Relaxed structures: I-42m Cu2ZnGeS4(110) on Fm-3m K2S(110)

2 cells of Cu2ZnGeS4(110) on 2 of K2S(110), with [1-10] along [001]; the film is strained by −1.0% and −1.6% in the plane and +1.1% along its normal. The learned potential PET-MAD placed the film on the substrate, for up to three pairs of terminations. DFT then relaxed up to 6 Å on each side of the interface, with the rest of the substrate held and the rest of the film rigid, and the same atoms of each slab alone.

The interface (24 Cu, 12 Ge, 28 K, 62 S and 12 Zn atoms), relaxed in r2SCAN+rVV10:
138
Lattice="0 7.3655 0 -10.4163 0 0 0 0 53.76" pbc="T T F"
K -7.815 1.71 6.762
K -2.607 1.71 6.762
K -7.815 5.657 6.76
K -2.607 5.657 6.76
S -5.212 7.364 6.929
S -0.004 7.364 6.929
S -7.818 3.683 9.277
S -2.61 3.683 9.277
K -5.211 1.86 9.389
K -0.003 1.86 9.389
K -5.211 5.505 9.393
K -0.003 5.505 9.393
S -5.208 0 11.941
S 0 0 11.941
K -7.812 1.841 11.941
K -2.604 1.841 11.941
K -7.812 5.524 11.941
K -2.604 5.524 11.941
K -5.208 1.841 14.545
K 0 1.841 14.545
S -7.812 3.683 14.545
S -2.604 3.683 14.545
K -5.208 5.524 14.545
K 0 5.524 14.545
S -5.208 0 17.149
S 0 0 17.149
K -7.812 1.841 17.149
K -2.604 1.841 17.149
K -7.812 5.524 17.149
K -2.604 5.524 17.149
K -10.398 5.321 19.59
K -0.052 1.781 19.678
K -5.163 1.942 19.717
S -2.622 3.672 19.718
S -7.771 3.69 19.797
K -5.232 5.606 19.769
S -0.231 7.043 21.967
K -7.97 1.702 22.185
S -5.171 0.28 22.327
K -2.872 5.533 22.327
K -2.333 1.839 22.407
K -7.514 5.508 22.785
Cu -5.071 1.542 24.107
Cu -0.282 6.399 24.073
S -3.933 3.522 24.4
S -8.901 0.245 24.607
S -1.036 1.943 25.93
S -1.06 5.413 25.905
S -6.231 5.574 25.987
S -6.149 1.668 26.11
Ge -2.548 3.606 26.07
Ge -7.631 7.319 26.291
Zn -1.99 0.015 26.608
Zn -7.123 3.635 26.699
Cu -10.318 1.749 27.895
Cu -5.075 5.432 27.936
Cu -10.287 5.473 27.878
Cu -4.973 1.829 28.035
S -3.664 3.665 28.032
S -8.934 3.606 28.1
S -8.94 7.301 28.11
S -3.705 7.296 28.125
S -1.039 1.716 29.893
S -6.255 1.835 29.912
Ge -7.623 3.62 29.945
S -6.248 5.4 29.9
S -1.023 5.511 29.88
Zn -2.374 3.619 29.951
Zn -7.595 7.295 29.972
Ge -2.392 7.29 29.954
Cu -10.231 1.773 31.813
Cu -5.027 1.774 31.81
S -8.924 3.615 31.756
Cu -10.235 5.457 31.81
Cu -5.023 5.456 31.813
S -3.716 7.298 31.756
S -3.716 3.613 31.872
S -8.924 7.296 31.872
S -6.273 1.724 33.693
S -1.07 1.83 33.692
Zn -7.616 3.617 33.696
Ge -2.407 3.62 33.696
S -1.065 5.407 33.693
S -6.278 5.513 33.692
Ge -7.615 7.303 33.696
Zn -2.408 7.3 33.696
S -3.716 3.615 35.519
S -8.924 7.298 35.519
Cu -10.235 1.774 35.572
Cu -5.023 1.773 35.576
S -8.924 3.613 35.635
Cu -10.231 5.456 35.576
Cu -5.027 5.457 35.572
S -3.716 7.296 35.635
S -1.065 1.724 37.456
S -6.278 1.83 37.454
Ge -7.615 3.62 37.458
Zn -2.408 3.617 37.459
S -6.273 5.407 37.456
S -1.07 5.513 37.454
Zn -7.616 7.3 37.459
Ge -2.407 7.303 37.458
Cu -10.231 1.773 39.338
Cu -5.027 1.774 39.335
S -8.924 3.615 39.281
Cu -10.235 5.457 39.335
Cu -5.023 5.456 39.338
S -3.716 7.298 39.281
S -3.716 3.613 39.397
S -8.924 7.296 39.397
S -6.273 1.724 41.218
S -1.07 1.83 41.217
Zn -7.616 3.617 41.221
Ge -2.407 3.62 41.221
S -1.065 5.407 41.218
S -6.278 5.513 41.217
Ge -7.615 7.303 41.221
Zn -2.408 7.3 41.221
S -3.757 3.609 42.999
S -8.965 7.292 42.999
Cu -10.191 1.833 43.069
Cu -4.983 5.516 43.069
Cu -5.137 1.734 43.2
S -8.884 3.66 43.192
Cu -10.345 5.416 43.2
S -3.676 7.343 43.192
Zn -7.264 0.084 44.494
Zn -2.056 3.767 44.494
S -1.102 1.738 44.921
S -6.31 5.421 44.921
Ge -7.673 3.586 45.138
Ge -2.465 7.269 45.138
S -6.187 1.91 45.191
S -0.979 5.593 45.191
Cu -10.147 2.497 46.335
Cu -4.939 6.18 46.335
S -3.459 0.115 47.042
S -8.667 3.797 47.042

The strained slab of I-42m Cu2ZnGeS4(110) alone (24 Cu, 12 Ge, 48 S and 12 Zn atoms), relaxed in r2SCAN+rVV10:
96
Lattice="0 7.3655 0 -10.4163 0 0 0 0 36" pbc="T T F"
S -8.663 0.099 6.524
S -3.456 3.78 6.521
Cu -4.926 2.465 7.236
Cu -10.133 6.149 7.236
S -0.984 1.871 8.372
Ge -2.465 3.556 8.424
S -6.192 5.553 8.371
Ge -7.673 7.239 8.426
S -6.308 1.709 8.636
S -1.099 5.392 8.635
Zn -2.059 0.047 9.086
Zn -7.268 3.731 9.085
Cu -10.314 1.716 10.346
Cu -5.106 5.398 10.345
S -3.669 3.632 10.37
S -8.877 7.315 10.371
Cu -4.995 1.813 10.489
Cu -10.203 5.496 10.489
S -8.963 3.596 10.589
S -3.755 7.278 10.589
S -1.044 1.705 12.325
Zn -2.413 3.596 12.333
S -6.252 5.387 12.324
Zn -7.621 7.279 12.334
S -6.268 1.814 12.363
Ge -7.614 3.603 12.393
S -1.06 5.497 12.363
Ge -2.406 7.286 12.393
Cu -10.237 1.758 14.244
Cu -5.032 1.759 14.241
S -8.93 3.599 14.187
Cu -10.241 5.441 14.241
Cu -5.029 5.44 14.244
S -3.722 7.282 14.187
S -3.722 3.598 14.303
S -8.93 7.28 14.303
S -6.278 1.708 16.124
S -1.076 1.815 16.123
Zn -7.621 3.601 16.127
Ge -2.413 3.604 16.127
S -1.07 5.391 16.124
S -6.284 5.497 16.123
Ge -7.621 7.287 16.127
Zn -2.413 7.284 16.127
S -3.722 3.599 17.949
S -8.93 7.282 17.949
Cu -10.241 1.759 18.003
Cu -5.029 1.758 18.006
Cu -10.237 5.44 18.006
Cu -5.032 5.441 18.003
S -8.93 3.598 18.065
S -3.722 7.28 18.065
S -1.07 1.708 19.886
S -6.284 1.815 19.885
Ge -7.621 3.604 19.889
Zn -2.413 3.601 19.889
S -6.278 5.391 19.886
S -1.076 5.497 19.885
Zn -7.621 7.284 19.889
Ge -2.413 7.287 19.889
S -8.93 3.599 21.712
S -3.722 7.282 21.712
Cu -10.237 1.758 21.769
Cu -5.032 1.759 21.766
S -3.722 3.598 21.828
Cu -10.241 5.441 21.766
Cu -5.029 5.44 21.769
S -8.93 7.28 21.828
S -6.278 1.708 23.649
S -1.076 1.815 23.647
S -1.07 5.391 23.649
S -6.284 5.497 23.647
Zn -7.621 3.601 23.652
Ge -2.413 3.604 23.651
Ge -7.621 7.287 23.651
Zn -2.413 7.284 23.652
S -3.763 3.593 25.43
S -8.971 7.276 25.43
Cu -10.197 1.818 25.499
Cu -4.989 5.501 25.499
Cu -5.143 1.718 25.63
S -8.889 3.645 25.623
Cu -10.351 5.401 25.63
S -3.681 7.327 25.623
Zn -7.27 0.069 26.924
Zn -2.061 3.752 26.924
S -1.107 1.722 27.352
S -6.315 5.405 27.352
S -6.192 1.894 27.622
Ge -7.678 3.571 27.568
S -0.984 5.577 27.622
Ge -2.47 7.253 27.568
Cu -10.152 2.481 28.765
Cu -4.944 6.164 28.765
S -3.465 0.099 29.473
S -8.673 3.782 29.473
